Relaxed surfaces of Ba2Sr6MnTi7O24 (Cmm2)

Miller indices refer to the conventional cell with roughly a = 11.2 Å, b = 11.2 Å, c = 7.9 Å. A slab's termination, or an adsorbate's site, needn't be the most stable one. Unless it was free, the lattice is the bulk crystal's, which may come from another functional.

A (001) slab (8 Ba, 4 Mn, 96 O, 24 Sr and 28 Ti atoms), relaxed in r2SCAN+U with the first 64 atoms held:
160
Lattice="11.0843 0 0 0 11.0874 0 0 0 31.487" pbc="T T F"
Ti 0 0 13.723
Ti 5.542 0 13.74
Ti 2.771 2.772 13.744
Ti 8.313 2.772 13.744
Ti 0 5.544 13.74
Ti 5.542 5.544 13.723
Ti 2.771 8.316 13.744
Ti 8.313 8.316 13.744
O 1.371 1.393 13.756
O 4.165 1.399 13.761
O 6.919 1.399 13.761
O 9.714 1.393 13.756
O 1.377 4.144 13.761
O 9.707 4.144 13.761
O 4.171 4.15 13.756
O 6.913 4.15 13.756
O 1.377 6.943 13.761
O 4.171 6.937 13.756
O 6.913 6.937 13.756
O 9.707 6.943 13.761
O 1.371 9.694 13.756
O 4.165 9.688 13.761
O 6.919 9.688 13.761
O 9.714 9.694 13.756
Ba 2.755 0 15.746
Ba 8.33 0 15.746
Sr 0 2.745 15.744
Sr 5.542 2.799 15.744
Ba 2.788 5.544 15.746
Ba 8.297 5.544 15.746
Sr 0 8.343 15.744
Sr 5.542 8.288 15.744
O 0 0 15.797
O 5.542 0 15.765
O 2.771 2.772 15.762
O 8.313 2.772 15.762
O 0 5.544 15.765
O 5.542 5.544 15.797
O 2.771 8.316 15.762
O 8.313 8.316 15.762
Mn 0 0 17.709
Ti 5.542 0 17.697
O 1.351 1.376 17.748
O 9.734 1.376 17.748
Ti 2.771 2.772 17.705
Ti 8.313 2.772 17.705
O 4.192 4.168 17.748
O 6.893 4.168 17.748
Ti 0 5.544 17.697
Mn 5.542 5.544 17.709
O 4.192 6.919 17.748
O 6.893 6.919 17.748
Ti 2.771 8.316 17.705
Ti 8.313 8.316 17.705
O 1.351 9.712 17.748
O 9.734 9.712 17.748
O 4.163 1.399 17.75
O 6.922 1.399 17.75
O 1.379 4.145 17.75
O 9.705 4.145 17.75
O 1.379 6.942 17.75
O 9.705 6.942 17.75
O 4.163 9.689 17.75
O 6.922 9.689 17.75
Ba 2.715 0.013 7.856
Ba 8.369 0.013 7.856
O 0 5.302 7.941
Ba 2.827 5.557 7.856
Ba 8.257 5.557 7.856
O 5.542 10.845 7.941
O 0 0.223 8.025
O 2.534 2.774 7.956
O 8.55 2.774 7.956
O 5.542 5.767 8.025
O 3.008 8.318 7.956
O 8.077 8.318 7.956
Sr 0 2.768 8.229
Sr 5.542 8.312 8.229
Ti 5.542 0.036 9.719
Ti 2.854 2.818 9.739
Ti 8.23 2.818 9.739
Ti 0 5.579 9.719
Ti 2.688 8.362 9.739
Ti 8.396 8.362 9.739
Mn 0 0.025 9.841
Mn 5.542 5.569 9.841
O 4.107 1.345 9.891
O 6.977 1.345 9.891
O 4.141 4.215 9.882
O 6.943 4.215 9.882
O 1.435 6.889 9.891
O 9.65 6.889 9.891
O 1.401 9.759 9.882
O 9.683 9.759 9.882
O 1.34 1.352 9.984
O 9.744 1.352 9.984
O 1.382 4.146 9.991
O 9.702 4.146 9.991
O 4.202 6.896 9.984
O 6.883 6.896 9.984
O 4.16 9.69 9.991
O 6.925 9.69 9.991
Sr 5.542 2.775 11.722
Sr 0 8.319 11.722
Sr 2.78 0.011 11.753
Sr 8.304 0.011 11.753
Sr 0 2.79 11.788
O 5.542 5.501 11.849
Sr 2.762 5.555 11.753
Sr 8.322 5.555 11.753
Sr 5.542 8.334 11.788
O 0 11.044 11.849
O 5.542 0.036 11.903
O 2.801 2.765 11.886
O 8.283 2.765 11.886
O 0 5.58 11.903
O 2.741 8.308 11.886
O 8.343 8.308 11.886
Sr 5.542 2.8 19.493
Sr 0 8.344 19.493
Sr 0 2.712 19.618
Sr 2.818 5.538 19.614
Sr 8.266 5.538 19.614
Sr 5.542 8.256 19.618
Sr 2.724 11.081 19.614
Sr 8.36 11.081 19.614
O 5.542 0.13 19.776
O 2.894 2.775 19.804
O 8.191 2.775 19.804
O 0 5.673 19.776
O 2.648 8.318 19.804
O 8.436 8.318 19.804
O 5.542 5.388 19.916
O 0 10.932 19.916
Ti 0 5.483 21.541
Ti 5.542 11.027 21.541
Ti 2.713 2.759 21.583
Ti 8.371 2.759 21.583
O 1.387 4.173 21.617
O 9.697 4.173 21.617
Ti 2.83 8.303 21.583
Ti 8.255 8.303 21.583
O 4.155 9.716 21.617
O 6.93 9.716 21.617
Ti 0 0.024 21.657
O 1.394 1.41 21.682
O 9.69 1.41 21.682
Ti 5.542 5.567 21.657
O 4.148 6.954 21.681
O 6.937 6.954 21.681
O 4.173 1.406 21.987
O 6.912 1.406 21.987
O 1.369 6.95 21.988
O 9.715 6.95 21.988
O 4.16 4.149 22.088
O 6.924 4.149 22.088
O 1.382 9.693 22.088
O 9.702 9.693 22.088
Sr 5.542 2.737 23.332
Sr 0 8.281 23.333

A (001) slab (8 Ba, 4 Mn, 96 O, 24 Sr and 28 Ti atoms, net moment 0.3 μB), relaxed in r2SCAN+U with the first 80 atoms held:
160
Lattice="11.0843 0 0 0 11.0874 0 0 0 29.5043" pbc="T T F"
O 0 0 11.801
Sr 2.758 0 11.795
O 5.542 0 11.832
Sr 8.327 0 11.795
Sr 0 2.76 11.798
O 2.771 2.772 11.827
Sr 5.542 2.783 11.798
O 8.313 2.772 11.827
O 0 5.544 11.832
Sr 2.784 5.544 11.795
O 5.542 5.544 11.801
Sr 8.3 5.544 11.795
Sr 0 8.327 11.798
O 2.771 8.316 11.827
Sr 5.542 8.304 11.798
O 8.313 8.316 11.827
Ti 0 0 13.723
Ti 5.542 0 13.74
Ti 2.771 2.772 13.744
Ti 8.313 2.772 13.744
Ti 0 5.544 13.74
Ti 5.542 5.544 13.723
Ti 2.771 8.316 13.744
Ti 8.313 8.316 13.744
O 1.371 1.393 13.756
O 4.165 1.399 13.761
O 6.919 1.399 13.761
O 9.714 1.393 13.756
O 1.377 4.144 13.761
O 9.707 4.144 13.761
O 4.171 4.15 13.756
O 6.913 4.15 13.756
O 1.377 6.943 13.761
O 4.171 6.937 13.756
O 6.913 6.937 13.756
O 9.707 6.943 13.761
O 1.371 9.694 13.756
O 4.165 9.688 13.761
O 6.919 9.688 13.761
O 9.714 9.694 13.756
Ba 2.755 0 15.746
Ba 8.33 0 15.746
Sr 0 2.745 15.744
Sr 5.542 2.799 15.744
Ba 2.788 5.544 15.746
Ba 8.297 5.544 15.746
Sr 0 8.343 15.744
Sr 5.542 8.288 15.744
O 0 0 15.797
O 5.542 0 15.765
O 2.771 2.772 15.762
O 8.313 2.772 15.762
O 0 5.544 15.765
O 5.542 5.544 15.797
O 2.771 8.316 15.762
O 8.313 8.316 15.762
Mn 0 0 17.709
Ti 5.542 0 17.697
O 1.351 1.376 17.748
O 9.734 1.376 17.748
Ti 2.771 2.772 17.705
Ti 8.313 2.772 17.705
O 4.192 4.168 17.748
O 6.893 4.168 17.748
Ti 0 5.544 17.697
Mn 5.542 5.544 17.709
O 4.192 6.919 17.748
O 6.893 6.919 17.748
Ti 2.771 8.316 17.705
Ti 8.313 8.316 17.705
O 1.351 9.712 17.748
O 9.734 9.712 17.748
O 4.163 1.399 17.75
O 6.922 1.399 17.75
O 1.379 4.145 17.75
O 9.705 4.145 17.75
O 1.379 6.942 17.75
O 9.705 6.942 17.75
O 4.163 9.689 17.75
O 6.922 9.689 17.75
Ba 2.747 0 7.894
O 5.542 0 7.907
Ba 8.337 0 7.894
O 2.759 2.767 7.907
O 8.325 2.767 7.907
O 0 5.544 7.909
Ba 2.786 5.544 7.892
Ba 8.298 5.544 7.892
O 2.759 8.321 7.907
O 8.325 8.321 7.907
O 0 0 7.953
O 5.542 5.544 7.952
Sr 0 2.731 8.176
Sr 5.542 2.803 8.174
Sr 5.542 8.284 8.174
Sr 0 8.357 8.176
Mn 0 0 9.848
Ti 5.542 0 9.81
Ti 2.774 2.776 9.825
Ti 8.31 2.776 9.825
Ti 0 5.544 9.812
Mn 5.542 5.544 9.844
Ti 2.774 8.312 9.825
Ti 8.31 8.312 9.825
O 1.351 1.366 9.869
O 4.161 1.394 9.862
O 6.923 1.394 9.862
O 9.733 1.366 9.869
O 1.376 4.145 9.865
O 9.708 4.145 9.865
O 4.166 4.151 9.862
O 6.919 4.151 9.862
O 1.376 6.942 9.865
O 4.166 6.936 9.862
O 6.919 6.936 9.862
O 9.708 6.942 9.865
O 1.351 9.722 9.869
O 4.161 9.694 9.862
O 6.923 9.694 9.862
O 9.733 9.722 9.869
O 0 0 19.625
O 5.542 5.544 19.625
O 5.542 0 19.684
O 2.771 2.772 19.676
O 8.313 2.772 19.676
O 0 5.544 19.684
O 2.771 8.316 19.676
O 8.313 8.316 19.676
Sr 2.764 0 19.774
Sr 8.32 0 19.774
Sr 0 2.764 19.756
Sr 5.542 2.78 19.757
Sr 2.779 5.544 19.774
Sr 8.305 5.544 19.774
Sr 0 8.324 19.756
Sr 5.542 8.307 19.757
Ti 0 0 21.465
Ti 5.542 0 21.512
Ti 2.771 2.772 21.509
Ti 8.314 2.772 21.509
Ti 0 5.544 21.512
Ti 5.542 5.544 21.465
Ti 2.771 8.316 21.509
Ti 8.314 8.316 21.509
O 1.383 1.382 21.572
O 4.154 1.388 21.602
O 6.931 1.388 21.602
O 9.702 1.382 21.572
O 1.388 4.156 21.602
O 4.159 4.162 21.572
O 6.925 4.162 21.572
O 9.696 4.156 21.602
O 1.388 6.931 21.602
O 4.159 6.926 21.572
O 6.925 6.926 21.572
O 9.696 6.931 21.602
O 1.383 9.705 21.572
O 4.154 9.7 21.602
O 6.931 9.7 21.602
O 9.702 9.705 21.572

A (110) slab (8 Ba, 4 Mn, 96 O, 24 Sr and 28 Ti atoms), relaxed in r2SCAN+U with the first 80 atoms held:
160
Lattice="11.0891 0 0 0.0066 11.0891 0 0 0 29.5298" pbc="T T F"
O 0.03 0.03 11.835
Mn 1.382 1.381 11.835
Ti 6.896 1.351 11.835
O 2.751 2.75 11.835
O 0.047 2.773 11.817
O 8.324 2.777 11.835
Ti 4.111 4.109 11.835
Ti 9.698 4.151 11.835
O 2.752 5.514 11.819
O 11.088 5.54 11.835
O 5.578 5.574 11.835
Ti 1.355 6.895 11.835
Mn 6.93 6.926 11.835
O 2.782 8.322 11.835
O 5.595 8.317 11.817
O 8.299 8.294 11.835
Ti 4.157 9.696 11.835
Ti 9.659 9.653 11.835
O 5.547 11.085 11.835
O 8.3 11.058 11.819
O 2.773 0.046 11.852
O 5.515 2.749 11.85
O 8.321 5.59 11.852
O 11.063 8.293 11.85
O 1.423 1.397 13.762
Sr 4.129 1.366 13.786
O 6.898 1.373 13.791
Ba 9.706 1.371 13.783
Sr 1.369 4.125 13.785
O 4.145 4.12 13.789
Sr 6.912 4.164 13.775
O 9.721 4.192 13.79
O 1.356 6.918 13.791
Ba 4.165 6.916 13.783
O 6.971 6.941 13.762
Sr 9.677 6.911 13.786
Sr 1.371 9.708 13.775
O 4.179 9.736 13.79
Sr 6.917 9.669 13.785
O 9.693 9.664 13.789
O 2.794 0.027 15.741
O 5.521 2.751 15.739
O 8.342 5.572 15.741
O 11.069 8.295 15.739
O 0.006 0.004 15.754
Ti 6.894 1.347 15.754
Ti 1.38 1.378 15.754
O 0.03 2.793 15.768
O 2.77 2.767 15.754
O 8.326 2.779 15.754
Ti 4.126 4.122 15.754
Ti 9.693 4.145 15.754
O 0.003 5.543 15.754
O 2.755 5.518 15.769
O 5.554 5.549 15.754
Ti 1.353 6.892 15.754
Ti 6.928 6.923 15.754
O 2.785 8.323 15.754
O 5.578 8.337 15.768
O 8.318 8.312 15.754
Ti 4.152 9.689 15.754
Ti 9.674 9.667 15.754
O 5.551 11.087 15.754
O 8.303 11.062 15.769
O 1.399 1.421 17.746
Sr 4.127 1.365 17.723
O 6.92 1.351 17.717
Sr 9.711 1.363 17.733
Sr 1.37 4.126 17.722
O 4.124 4.141 17.719
Ba 6.92 4.159 17.725
O 9.741 4.172 17.719
O 1.379 6.895 17.717
Sr 4.169 6.908 17.733
Sr 9.675 6.91 17.723
O 6.947 6.965 17.746
Ba 1.379 9.704 17.725
O 4.199 9.717 17.719
Sr 6.918 9.671 17.722
O 9.672 9.686 17.719
O 2.767 0.09 7.928
O 5.546 0.055 7.902
O 8.301 0.056 7.911
O 11.075 0.093 7.942
O 0.002 2.84 7.945
O 2.755 2.841 7.935
O 5.502 2.821 7.892
O 8.349 2.819 7.901
O 0.005 5.6 7.902
O 2.76 5.601 7.911
O 5.534 5.637 7.942
O 8.315 5.634 7.928
O 2.808 8.364 7.901
O 5.55 8.384 7.945
O 8.303 8.386 7.935
O 11.049 8.365 7.892
Ti 1.376 1.316 8.045
Ti 6.921 1.283 7.999
Ti 4.13 4.068 8.003
Ti 9.711 4.069 8.003
Ti 1.379 6.828 7.999
Ti 6.923 6.861 8.045
Ti 4.17 9.614 8.003
Ti 9.678 9.612 8.003
Sr 4.138 1.35 9.749
Sr 9.686 6.895 9.749
Sr 9.703 1.349 9.767
Sr 1.374 4.116 9.781
Ba 6.92 4.146 9.814
Sr 4.161 6.893 9.767
Ba 1.378 9.691 9.814
Sr 6.921 9.66 9.781
O 1.394 1.441 9.913
O 6.917 1.358 9.855
O 4.117 4.161 9.863
O 9.736 4.185 9.861
O 1.376 6.902 9.855
O 6.942 6.986 9.913
O 4.195 9.729 9.861
O 9.664 9.706 9.863
O 0.009 0.027 19.732
O 2.762 0.039 19.702
Mn 1.392 1.387 19.714
Ti 6.919 1.362 19.745
O 2.737 2.746 19.687
O 5.519 2.75 19.703
O 0.032 2.753 19.713
O 8.329 2.76 19.728
Ti 4.138 4.138 19.736
Ti 9.72 4.146 19.735
O 0.005 5.523 19.688
O 2.763 5.52 19.713
O 5.557 5.572 19.732
O 8.31 5.584 19.702
Ti 1.377 6.906 19.745
Mn 6.94 6.932 19.714
O 2.787 8.305 19.728
O 5.58 8.297 19.713
O 8.285 8.291 19.687
O 11.067 8.294 19.703
Ti 4.179 9.691 19.735
Ti 9.686 9.682 19.736
O 5.553 11.068 19.688
O 8.311 11.064 19.713
Sr 4.132 1.374 21.431
Sr 1.388 4.117 21.413
Sr 6.934 4.184 21.395
Sr 9.679 6.919 21.431
Sr 1.393 9.729 21.395
Sr 6.936 9.662 21.413
O 1.437 1.388 21.604
O 6.874 1.367 21.644
O 4.14 4.094 21.642
O 9.707 4.208 21.641
O 1.332 6.911 21.644
O 6.985 6.933 21.604
O 9.688 9.638 21.642
O 4.166 9.753 21.641
Ba 9.719 1.374 21.662
Ba 4.178 6.919 21.662
